Relaxed crystal structures

ErNiSb (F-43m), relaxed in PBE:
{"group": "F-43m", "cell": {"a": 6.315}, "sites": [["Er", "4a", 0, 0, 0], ["Ni", "4c", 0.25, 0.25, 0.25], ["Sb", "4b", 0.5, 0.5, 0.5]]}

ErPtSb (F-43m), relaxed in PBE:
{"group": "F-43m", "cell": {"a": 6.578}, "sites": [["Er", "4a", 0, 0, 0], ["Pt", "4c", 0.25, 0.25, 0.25], ["Sb", "4b", 0.5, 0.5, 0.5]]}

ErPdSb (F-43m), relaxed in PBE:
{"group": "F-43m", "cell": {"a": 6.562}, "sites": [["Er", "4a", 0, 0, 0], ["Pd", "4c", 0.25, 0.25, 0.25], ["Sb", "4b", 0.5, 0.5, 0.5]]}

SrPtTe (F-43m), relaxed in PBE:
{"group": "F-43m", "cell": {"a": 6.917}, "sites": [["Sr", "4a", 0, 0, 0], ["Pt", "4c", 0.25, 0.25, 0.25], ["Te", "4b", 0.5, 0.5, 0.5]]}

ErRhTe (F-43m), relaxed in PBE:
{"group": "F-43m", "cell": {"a": 6.491}, "sites": [["Er", "4a", 0, 0, 0], ["Rh", "4c", 0.25, 0.25, 0.25], ["Te", "4b", 0.5, 0.5, 0.5]]}

TbPdSb (F-43m), relaxed in PBE:
{"group": "F-43m", "cell": {"a": 6.618}, "sites": [["Tb", "4a", 0, 0, 0], ["Pd", "4c", 0.25, 0.25, 0.25], ["Sb", "4b", 0.5, 0.5, 0.5]]}
